Relaxed surfaces of HgTiO3 (R-3c)

Miller indices refer to the conventional cell with roughly a = 5.4 Å, c = 13.6 Å. A slab's termination, or an adsorbate's site, needn't be the most stable one. Unless it was free, the lattice is the bulk crystal's, which may come from another functional.

A (11-26) slab (12 Hg, 36 O and 12 Ti atoms), relaxed in r2SCAN+rVV10 with the first 22 atoms held:
60
Lattice="7.6803 0 0 -3.7588 8.5134 0 0 0 25.0863" pbc="T T F"
Hg -1.676 7.738 10.812
Hg 2.164 7.738 10.812
O 3.73 3.342 11.101
O 4.357 0.652 11.533
O 2.164 5.619 11.533
Ti 0.244 5.194 11.678
Ti 4.084 5.194 11.678
O -0.11 1.224 11.822
O -1.676 4.77 11.822
O 4.439 7.046 12.254
Hg 2.164 2.651 12.543
Hg 6.004 2.651 12.543
O -0.029 6.769 12.832
O 2.164 0.532 13.264
O 0.599 4.078 13.264
Ti 0.244 0.108 13.409
Ti 4.084 0.108 13.409
O 3.811 4.651 13.553
O 2.246 8.197 13.553
O 4.439 1.96 13.985
Hg -1.595 6.078 14.274
Hg 2.246 6.078 14.274
O -2.757 6.861 7.313
Hg 1.965 0.657 7.546
O -0.571 4.935 7.453
O -0.09 8.054 7.611
Hg 5.466 3.903 7.921
O 0.573 2.097 8.041
O 2 6.042 8.026
Ti 0.152 6.406 8.203
O 3.805 2.79 8.32
Hg 1.761 3.895 8.26
Ti 3.749 6.738 8.525
O 3.703 8.367 9.399
O 5.905 2.03 9.781
O 4.381 5.635 9.838
Ti 0.035 1.885 9.946
Ti 3.973 1.933 10.041
O -0.085 6.366 10.048
O 2.187 1.285 10.069
O 0.476 3.606 10.505
O 0.012 1.697 14.582
Ti 4.195 3.369 15.045
O -1.698 4.017 15.017
O -3.185 7.449 15.038
Ti 0.453 3.417 15.141
O 0.029 8.181 15.248
O 2.264 3.273 15.305
O 0.707 5.449 15.688
Ti 0.661 7.077 16.562
Hg 6.407 1.407 16.826
O 4.364 2.513 16.766
Ti 4.258 7.409 16.883
O -0.085 3.205 17.045
O 2.41 7.774 17.061
Hg 2.702 1.399 17.166
Hg -1.477 4.645 17.54
O 4.5 5.762 17.476
O 1.059 0.367 17.633
O -0.514 6.954 17.773

A (11-26) slab (12 Hg, 36 O and 12 Ti atoms), relaxed in r2SCAN+rVV10 with the first 25 atoms held:
60
Lattice="7.6803 0 0 -3.7588 8.5134 0 0 0 25.5184" pbc="T T F"
Ti 0.407 6.962 10.668
Ti 4.247 6.962 10.668
O 0.052 2.991 10.812
O -1.513 6.537 10.812
O 0.68 0.3 11.244
Hg -1.513 4.418 11.533
Hg 2.327 4.418 11.533
O 3.893 0.023 11.822
O 2.327 2.3 12.254
O 0.761 5.846 12.254
Ti 0.407 1.875 12.399
Ti 4.247 1.875 12.399
O 6.167 1.451 12.543
O 3.974 6.418 12.543
O 4.601 3.727 12.975
Hg -1.432 7.845 13.264
Hg 2.408 7.845 13.264
O 0.134 3.45 13.553
O 0.761 0.759 13.985
O -1.432 5.727 13.985
Ti 0.488 5.302 14.13
Ti 4.328 5.302 14.13
O 3.974 1.331 14.274
O 2.408 4.878 14.274
O 0.843 7.154 14.706
O 3.96 4.755 7.49
Hg 2.174 5.514 7.998
Hg -1.694 6.002 8.178
O -0.157 1.533 8.388
O 6.002 3.639 8.649
Hg 5.793 0.588 8.858
O 2.138 3.034 8.885
O 0.332 5.356 8.924
O -3.115 7.4 8.879
Ti 0.185 3.177 9.022
Ti 4.182 3.584 9.084
O 0.219 8.132 9.082
Hg 2.16 0.832 9.543
O 4.013 4.985 10.225
O 2.282 7.053 10.449
O 4.403 2.334 10.462
Hg 6.187 2.563 14.894
Hg 2.512 2.754 15.061
O 4.128 6.84 15.32
Ti 0.475 0.143 15.659
O 4.752 4.107 15.697
O 6.318 0.508 15.805
O 0.155 4.78 16.012
Ti 4.323 0.081 16.116
O -1.384 8.258 16.163
O 0.801 1.982 16.385
Hg -1.506 6.186 16.911
O 4.154 1.806 17.031
Ti 0.51 3.518 17.301
O 0.95 7.427 17.438
Ti 4.621 3.53 17.458
Hg 2.636 6.322 17.629
O 2.128 3.874 17.907
O -1.315 3.419 17.984
O 4.424 5.398 18.048

A (01-15) slab (10 Hg, 30 O and 10 Ti atoms), relaxed in r2SCAN+rVV10 with the first 17 atoms held:
50
Lattice="5.373 0 0 2.6865 8.9799 0 0 0 26.2336" pbc="T T F"
O 3.806 4.329 11.065
Ti 2.686 5.904 11.455
O 6.94 7.48 11.846
Hg 2.686 2.655 12.042
O 5.821 2.655 12.042
O 4.254 6.809 12.238
Ti 5.373 8.385 12.628
O 3.806 0.981 13.019
O 2.238 5.135 13.215
Hg 5.373 5.135 13.215
O 1.119 0.31 13.41
Ti 5.373 1.886 13.801
O 4.254 3.462 14.192
Hg 2.686 7.616 14.388
O 5.821 7.616 14.388
O 1.567 2.791 14.583
Ti 2.686 4.367 14.974
O 2.721 6.171 7.032
O 3.145 2.149 7.308
Hg 2.921 4.175 7.326
Hg 5.082 1.52 7.461
O 1.145 0.097 7.948
Ti 2.728 7.538 8.205
O 5.055 4.313 8.532
O 6.379 8.183 8.521
Hg 5.535 6.291 8.709
Ti 2.553 1.1 9.215
O 1.436 2.435 9.467
O 3.195 6.774 9.72
O 4.175 1.804 9.857
Ti 5.387 3.613 10.277
O 6.541 4.977 10.703
O 2.188 0.187 10.818
Hg 5.316 0.25 10.97
O 3.885 5.958 15.334
Hg 2.584 1.035 15.488
O 4.892 0.979 15.581
O 6.657 5.366 15.771
Ti 5.323 6.731 16.22
O 3.237 3.434 16.612
O 4.349 8.44 16.733
Ti 5.326 0.349 17.219
O 7.186 7.664 17.31
Hg 5.545 3.86 17.63
O 1.127 1.995 17.799
O 4.991 5.835 17.804
Ti 2.845 2.643 18.171
O 4.058 1.288 18.3
Hg 2.526 5.949 18.254
O 2.841 4.135 19.205

A (10-14) slab (8 Hg, 24 O and 8 Ti atoms), relaxed in r2SCAN+rVV10 with the first 16 atoms held:
40
Lattice="5.373 0 0 0 7.6803 0 0 0 25.2134" pbc="T T F"
Ti 0 0.163 11.235
Hg 2.686 2.083 11.235
O 4.925 2.083 11.235
Ti 0 4.003 11.235
O 0.448 5.923 11.235
Hg 2.686 5.923 11.235
O 1.567 3.649 12.378
O 3.806 7.489 12.378
O 1.119 0.436 12.836
O 4.254 4.276 12.836
Ti 2.686 0.081 13.978
Hg 0 2.001 13.978
O 3.135 2.001 13.978
Ti 2.686 3.922 13.978
Hg 0 5.842 13.978
O 2.238 5.842 13.978
O 0.889 0.256 7.54
O 4.484 4.096 7.54
Hg 0.012 2.169 7.764
Hg 5.361 6.01 7.764
O 2.876 2.054 8.224
O 2.497 5.894 8.224
Ti 2.588 0.271 8.671
Ti 2.785 4.111 8.671
O 1.194 3.769 9.629
O 4.179 7.61 9.629
O 1.576 0.484 10.163
O 3.796 4.324 10.163
O 1.11 3.6 15.051
O 4.263 7.44 15.051
O 1.492 0.315 15.585
O 3.881 4.155 15.585
Ti 0.098 3.813 16.543
Ti 5.275 7.653 16.543
O 5.184 2.03 16.989
O 0.189 5.871 16.989
Hg 2.675 1.915 17.449
Hg 2.698 5.755 17.449
O 1.797 3.828 17.673
O 3.576 7.668 17.673

A (01-15) slab (16 Hg, 48 O and 16 Ti atoms), relaxed in r2SCAN+rVV10 with the first 30 atoms held:
80
Lattice="5.373 0 0 2.6865 8.9799 0 0 0 33.2712" pbc="T T F"
O 2.238 5.135 13.215
Hg 5.373 5.135 13.215
O 1.119 0.31 13.41
Ti 5.373 1.886 13.801
O 4.254 3.462 14.192
Hg 2.686 7.616 14.388
O 5.821 7.616 14.388
O 1.567 2.791 14.583
Ti 2.686 4.367 14.974
O 3.806 5.942 15.365
Hg 2.686 1.117 15.561
O 4.925 1.117 15.561
O 6.492 5.271 15.756
Ti 5.373 6.847 16.147
O 4.254 8.423 16.538
O 3.135 3.598 16.734
Hg 5.373 3.598 16.734
O 6.94 7.752 16.929
Ti 5.373 0.348 17.32
O 1.119 1.924 17.711
Hg 2.686 6.078 17.906
O 4.925 6.078 17.906
O 3.806 1.253 18.102
Ti 2.686 2.829 18.493
O 1.567 4.404 18.884
O 3.135 8.559 19.079
Hg 5.373 8.559 19.079
O 4.254 3.734 19.275
Ti 5.373 5.309 19.666
O 6.492 6.885 20.057
O 2.724 6.156 7.068
O 3.155 2.133 7.302
Hg 2.928 4.157 7.337
Hg 5.085 1.492 7.458
O 1.153 0.082 7.951
Ti 2.738 7.529 8.234
O 6.39 8.181 8.539
O 5.049 4.318 8.557
Hg 5.538 6.292 8.729
Ti 2.56 1.082 9.227
O 1.433 2.422 9.459
O 3.209 6.778 9.755
O 4.172 1.818 9.865
Ti 5.391 3.577 10.276
O 6.572 4.958 10.698
O 2.185 0.157 10.802
Hg 5.319 0.272 11.022
O 3.852 4.353 11.11
Ti 2.666 5.871 11.463
O 6.935 7.469 11.845
O 5.834 2.641 12.033
Hg 2.685 2.666 12.06
O 4.237 6.819 12.284
Ti 5.363 8.297 12.604
O 3.804 0.979 12.992
O 2.228 2.055 20.24
Hg 5.362 2.112 20.321
O 3.816 6.198 20.461
Ti 2.648 7.912 20.804
O 4.242 0.374 21.151
Hg 2.664 4.524 21.399
O 5.843 4.595 21.499
O 4.218 8.699 21.625
Ti 2.586 1.334 22.035
O 3.877 2.883 22.364
Hg 5.257 6.927 22.448
O 2.179 6.917 22.625
O 1.254 2.278 22.811
Ti 5.249 3.759 23.299
O 3.231 0.359 23.609
O 4.301 5.374 23.796
Ti 2.581 6.292 24.244
O 1.747 4.604 24.32
Hg 5.501 0.805 24.649
O 4.966 2.783 24.836
O 3.774 7.92 24.808
Ti 5.491 8.566 25.17
Hg 2.471 2.903 25.275
O 6.697 7.212 25.34
O 2.8 1.082 26.201
